Relaxed structures from a DFT study of SiMe2Cl2 adsorbed on bare Ge(100), with buckled dimers (p(2×2))

They can include metastable forms and reference structures, such as a clean host or a free molecule. Learned potentials proposed many of the starting structures, and made any amorphous part.

A slab (C2Cl2Ge56H22Si), relaxed in r2SCAN+rVV10 with the first 32 atoms held:
83
Lattice="11.3135 0 0 0 11.3135 0 0 0 31" pbc="T T F"
H 3.683 0.842 5.007
H 9.322 0.855 5
H 4.815 1.974 5.007
H 10.459 1.992 5
H 0.855 3.665 5
H 6.498 3.683 5.007
H 1.992 4.802 5
H 7.63 4.815 5.007
H 3.665 6.511 5
H 9.34 6.498 5.007
H 4.802 7.649 5
H 10.472 7.63 5.007
H 0.842 9.34 5.007
H 6.511 9.322 5
H 1.974 10.472 5.007
H 7.649 10.459 5
Ge 2.828 0 5.938
Ge 8.485 0 5.938
Ge 0 2.828 5.938
Ge 5.657 2.828 5.938
Ge 2.828 5.657 5.938
Ge 8.485 5.657 5.938
Ge 0 8.485 5.938
Ge 5.657 8.485 5.938
Ge 1.414 1.414 7.353
Ge 7.071 1.414 7.353
Ge 4.243 4.243 7.353
Ge 9.899 4.243 7.353
Ge 1.414 7.071 7.353
Ge 7.071 7.071 7.353
Ge 4.243 9.899 7.353
Ge 9.899 9.899 7.353
Ge 11.305 0.008 8.761
Ge 8.528 2.781 8.757
Ge 2.785 2.873 8.763
Ge 0.013 5.65 8.758
Ge 5.65 5.663 8.761
Ge 2.874 8.435 8.757
Ge 8.441 8.531 8.763
Ge 5.665 11.307 8.76
Ge 4.23 1.444 10.086
Ge 7.099 4.22 10.079
Ge 9.889 7.098 10.078
Ge 1.442 9.875 10.073
Ge 9.916 1.39 10.261
Ge 1.388 4.264 10.265
Ge 4.261 7.044 10.262
Ge 7.045 9.924 10.264
Ge 8.497 5.663 11.449
Ge 5.656 2.844 11.478
Ge 0.005 8.496 11.473
Ge 2.835 11.309 11.455
Ge 8.473 0.009 11.726
Ge 11.296 2.834 11.717
Ge 2.821 5.657 11.727
Ge 5.653 8.48 11.713
Ge 1.538 1.416 13.026
Ge 7.225 7.075 13.007
Ge 7.105 1.587 13.075
Ge 4.197 4.079 13.058
Ge 9.73 4.214 13.065
Ge 1.44 7.226 13.068
Ge 9.838 9.738 13.065
Ge 4.09 9.861 13.054
Ge 4.964 0.688 13.818
Ge 10.606 6.356 13.835
Ge 0.665 10.602 13.841
Ge 6.3 4.997 13.931
Ge 3.244 2.339 14.625
Ge 8.043 3.279 14.714
Ge 8.891 8.022 14.653
Ge 2.383 8.936 14.668
H 2.62 5.063 15.8
Cl 5.634 6.401 16.268
H 5.129 3.167 16.829
C 2.63 5.485 16.808
H 2.318 6.53 16.755
H 1.913 4.931 17.418
Si 4.316 5.362 17.541
C 5.029 3.683 17.786
H 6.014 3.751 18.251
H 4.378 3.084 18.427
Cl 4.362 6.396 19.312

A slab (C2Cl2Ge56H22Si), relaxed in r2SCAN+rVV10 with the first 32 atoms held:
83
Lattice="11.3135 0 0 0 11.3135 0 0 0 31" pbc="T T F"
H 3.683 0.842 5.007
H 9.322 0.855 5
H 4.815 1.974 5.007
H 10.459 1.992 5
H 0.855 3.665 5
H 6.498 3.683 5.007
H 1.992 4.802 5
H 7.63 4.815 5.007
H 3.665 6.511 5
H 9.34 6.498 5.007
H 4.802 7.649 5
H 10.472 7.63 5.007
H 0.842 9.34 5.007
H 6.511 9.322 5
H 1.974 10.472 5.007
H 7.649 10.459 5
Ge 2.828 0 5.938
Ge 8.485 0 5.938
Ge 0 2.828 5.938
Ge 5.657 2.828 5.938
Ge 2.828 5.657 5.938
Ge 8.485 5.657 5.938
Ge 0 8.485 5.938
Ge 5.657 8.485 5.938
Ge 1.414 1.414 7.353
Ge 7.071 1.414 7.353
Ge 4.243 4.243 7.353
Ge 9.899 4.243 7.353
Ge 1.414 7.071 7.353
Ge 7.071 7.071 7.353
Ge 4.243 9.899 7.353
Ge 9.899 9.899 7.353
Ge 11.305 0.008 8.758
Ge 8.528 2.785 8.761
Ge 2.785 2.876 8.756
Ge 0.01 5.651 8.76
Ge 5.65 5.664 8.763
Ge 2.876 8.438 8.762
Ge 8.438 8.528 8.757
Ge 5.663 11.304 8.761
Ge 4.223 1.443 10.078
Ge 7.094 4.22 10.087
Ge 9.872 7.091 10.077
Ge 1.437 9.877 10.077
Ge 9.922 1.392 10.259
Ge 1.403 4.272 10.259
Ge 4.267 7.047 10.27
Ge 7.042 9.911 10.259
Ge 2.824 0.01 11.458
Ge 5.646 2.837 11.473
Ge 8.479 5.668 11.472
Ge 11.304 8.49 11.459
Ge 0.005 2.842 11.701
Ge 2.836 5.657 11.736
Ge 5.657 8.478 11.736
Ge 8.472 11.309 11.701
Ge 1.567 1.47 13.045
Ge 7.107 1.562 13.042
Ge 9.753 4.208 13.041
Ge 1.431 7.23 13.05
Ge 9.844 9.747 13.045
Ge 4.084 9.884 13.049
Ge 4.228 4.086 13.077
Ge 7.229 7.086 13.073
Ge 4.969 0.701 13.838
Ge 10.614 6.346 13.838
Ge 0.656 10.658 13.797
Ge 6.357 4.959 13.96
Ge 2.33 8.986 14.618
Ge 3.272 2.382 14.673
Ge 8.096 3.219 14.66
Ge 8.931 8.042 14.672
H 3.054 5.964 15.56
H 5.374 8.309 15.566
C 3.037 6.055 16.649
Cl 6.091 5.275 16.712
C 5.279 8.322 16.655
H 2.219 6.723 16.925
H 4.601 9.132 16.931
H 2.852 5.067 17.074
H 6.264 8.516 17.084
Si 4.646 6.704 17.268
Cl 4.642 6.705 19.317

A slab (C2Cl2Ge56H22Si), relaxed in r2SCAN+rVV10 with the first 32 atoms held:
83
Lattice="11.3135 0 0 0 11.3135 0 0 0 31" pbc="T T F"
H 3.683 0.842 5.007
H 9.322 0.855 5
H 4.815 1.974 5.007
H 10.459 1.992 5
H 0.855 3.665 5
H 6.498 3.683 5.007
H 1.992 4.802 5
H 7.63 4.815 5.007
H 3.665 6.511 5
H 9.34 6.498 5.007
H 4.802 7.649 5
H 10.472 7.63 5.007
H 0.842 9.34 5.007
H 6.511 9.322 5
H 1.974 10.472 5.007
H 7.649 10.459 5
Ge 2.828 0 5.938
Ge 8.485 0 5.938
Ge 0 2.828 5.938
Ge 5.657 2.828 5.938
Ge 2.828 5.657 5.938
Ge 8.485 5.657 5.938
Ge 0 8.485 5.938
Ge 5.657 8.485 5.938
Ge 1.414 1.414 7.353
Ge 7.071 1.414 7.353
Ge 4.243 4.243 7.353
Ge 9.899 4.243 7.353
Ge 1.414 7.071 7.353
Ge 7.071 7.071 7.353
Ge 4.243 9.899 7.353
Ge 9.899 9.899 7.353
Ge 11.301 0.006 8.758
Ge 8.529 2.783 8.763
Ge 2.786 2.875 8.757
Ge 0.009 5.649 8.761
Ge 5.649 5.662 8.761
Ge 2.873 8.439 8.762
Ge 8.44 8.534 8.757
Ge 5.664 11.307 8.761
Ge 4.215 1.436 10.079
Ge 7.084 4.211 10.086
Ge 9.872 7.094 10.074
Ge 1.425 9.872 10.078
Ge 9.926 1.392 10.265
Ge 1.398 4.266 10.261
Ge 4.269 7.046 10.264
Ge 7.053 9.926 10.262
Ge 2.818 11.306 11.45
Ge 5.658 2.811 11.48
Ge 8.478 5.661 11.454
Ge 11.309 8.474 11.472
Ge 0.018 2.822 11.717
Ge 2.841 5.647 11.726
Ge 5.661 8.489 11.713
Ge 8.494 11.312 11.727
Ge 9.776 4.24 13.025
Ge 4.09 9.895 13.008
Ge 1.584 1.442 13.065
Ge 7.118 1.577 13.06
Ge 4.209 4.069 13.075
Ge 7.224 7.108 13.053
Ge 1.477 7.232 13.064
Ge 9.874 9.744 13.068
Ge 6.349 4.968 13.819
Ge 10.65 6.368 13.84
Ge 0.709 10.613 13.835
Ge 5.014 0.659 13.934
Ge 8.071 3.318 14.624
Ge 3.27 2.377 14.715
Ge 8.932 8.032 14.667
Ge 2.423 8.948 14.653
H 8.678 0.579 15.78
Cl 5.66 10.576 16.279
H 8.977 10.429 16.741
C 8.673 0.163 16.791
H 6.176 2.496 16.83
H 9.399 0.716 17.391
Si 6.994 0.3 17.537
C 6.288 1.982 17.787
H 5.31 1.914 18.266
H 6.948 2.58 18.418
Cl 6.958 10.584 19.311

A slab (C2Cl2Ge56H22Si), relaxed in r2SCAN+rVV10 with the first 32 atoms held:
83
Lattice="11.3135 0 0 0 11.3135 0 0 0 31" pbc="T T F"
H 3.683 0.842 5.007
H 9.322 0.855 5
H 4.815 1.974 5.007
H 10.459 1.992 5
H 0.855 3.665 5
H 6.498 3.683 5.007
H 1.992 4.802 5
H 7.63 4.815 5.007
H 3.665 6.511 5
H 9.34 6.498 5.007
H 4.802 7.649 5
H 10.472 7.63 5.007
H 0.842 9.34 5.007
H 6.511 9.322 5
H 1.974 10.472 5.007
H 7.649 10.459 5
Ge 2.828 0 5.938
Ge 8.485 0 5.938
Ge 0 2.828 5.938
Ge 5.657 2.828 5.938
Ge 2.828 5.657 5.938
Ge 8.485 5.657 5.938
Ge 0 8.485 5.938
Ge 5.657 8.485 5.938
Ge 1.414 1.414 7.353
Ge 7.071 1.414 7.353
Ge 4.243 4.243 7.353
Ge 9.899 4.243 7.353
Ge 1.414 7.071 7.353
Ge 7.071 7.071 7.353
Ge 4.243 9.899 7.353
Ge 9.899 9.899 7.353
Ge 11.305 0.005 8.761
Ge 8.529 2.783 8.762
Ge 2.783 2.879 8.757
Ge 0.007 5.651 8.761
Ge 5.644 5.664 8.758
Ge 2.871 8.44 8.763
Ge 8.442 8.532 8.758
Ge 5.665 11.306 8.761
Ge 4.214 1.438 10.073
Ge 7.08 4.215 10.077
Ge 9.871 7.093 10.08
Ge 1.426 9.868 10.087
Ge 9.924 1.39 10.264
Ge 1.395 4.27 10.262
Ge 4.267 7.05 10.265
Ge 7.054 9.924 10.261
Ge 8.473 5.65 11.448
Ge 2.82 0.006 11.454
Ge 5.65 2.818 11.473
Ge 0 8.469 11.481
Ge 0.002 2.834 11.713
Ge 2.835 5.657 11.728
Ge 5.673 8.48 11.716
Ge 8.496 11.306 11.726
Ge 9.744 4.24 13.007
Ge 4.119 9.899 13.025
Ge 1.566 1.453 13.053
Ge 7.131 1.577 13.064
Ge 4.215 4.089 13.068
Ge 7.238 7.1 13.063
Ge 1.459 7.234 13.063
Ge 9.864 9.728 13.075
Ge 4.99 0.714 13.841
Ge 6.364 4.958 13.834
Ge 0.691 10.627 13.819
Ge 10.666 6.319 13.935
Ge 2.414 8.977 14.624
Ge 3.272 2.379 14.669
Ge 8.078 3.293 14.653
Ge 8.922 8.037 14.712
H 2.983 6.249 15.821
Cl 11.269 4.947 16.296
H 3.253 4.8 16.812
C 2.957 5.851 16.839
H 0.462 8.195 16.785
H 3.678 6.408 17.442
Si 1.267 6.013 17.554
C 0.558 7.701 17.754
H 10.885 7.643 18.217
H 1.207 8.313 18.384
Cl 1.197 5.027 19.351

A slab (C2Cl2Ge56H22Si), relaxed in r2SCAN+rVV10 with the first 32 atoms held:
83
Lattice="11.3135 0 0 0 11.3135 0 0 0 31" pbc="T T F"
H 3.683 0.842 5.007
H 9.322 0.855 5
H 4.815 1.974 5.007
H 10.459 1.992 5
H 0.855 3.665 5
H 6.498 3.683 5.007
H 1.992 4.802 5
H 7.63 4.815 5.007
H 3.665 6.511 5
H 9.34 6.498 5.007
H 4.802 7.649 5
H 10.472 7.63 5.007
H 0.842 9.34 5.007
H 6.511 9.322 5
H 1.974 10.472 5.007
H 7.649 10.459 5
Ge 2.828 0 5.938
Ge 8.485 0 5.938
Ge 0 2.828 5.938
Ge 5.657 2.828 5.938
Ge 2.828 5.657 5.938
Ge 8.485 5.657 5.938
Ge 0 8.485 5.938
Ge 5.657 8.485 5.938
Ge 1.414 1.414 7.353
Ge 7.071 1.414 7.353
Ge 4.243 4.243 7.353
Ge 9.899 4.243 7.353
Ge 1.414 7.071 7.353
Ge 7.071 7.071 7.353
Ge 4.243 9.899 7.353
Ge 9.899 9.899 7.353
Ge 11.305 0.012 8.756
Ge 8.526 2.787 8.757
Ge 2.784 2.873 8.765
Ge 0.015 5.642 8.762
Ge 5.645 5.665 8.757
Ge 2.87 8.444 8.757
Ge 8.449 8.521 8.761
Ge 5.661 11.309 8.765
Ge 4.217 1.441 10.097
Ge 7.088 4.224 10.075
Ge 9.886 7.085 10.084
Ge 1.435 9.884 10.074
Ge 9.928 1.403 10.256
Ge 1.397 4.261 10.276
Ge 4.255 7.044 10.256
Ge 7.055 9.916 10.254
Ge 8.512 5.615 11.447
Ge 0.043 8.46 11.445
Ge 5.671 2.828 11.479
Ge 2.83 11.3 11.478
Ge 8.479 0.016 11.699
Ge 11.309 2.827 11.737
Ge 2.832 5.663 11.736
Ge 5.642 8.492 11.7
Ge 7.155 7.019 12.983
Ge 9.953 9.817 12.981
Ge 1.578 1.45 13.074
Ge 7.11 1.563 13.071
Ge 4.207 4.08 13.075
Ge 9.74 4.224 13.054
Ge 1.436 7.234 13.052
Ge 4.096 9.863 13.07
Ge 4.977 0.682 13.857
Ge 6.361 4.89 13.873
Ge 0.768 10.61 13.872
Ge 10.818 6.156 14.139
Ge 9.047 7.926 14.25
Ge 3.279 2.379 14.693
Ge 8.09 3.239 14.694
Ge 2.421 8.883 14.692
Cl 6.918 10.017 16.172
Cl 11.271 5.711 16.261
Si 8.411 8.573 16.443
H 6.798 6.746 16.838
H 10.195 10.246 16.782
C 9.828 9.378 17.333
C 7.665 7.147 17.368
H 10.648 8.663 17.439
H 8.405 6.35 17.474
H 9.522 9.711 18.327
H 7.339 7.459 18.362
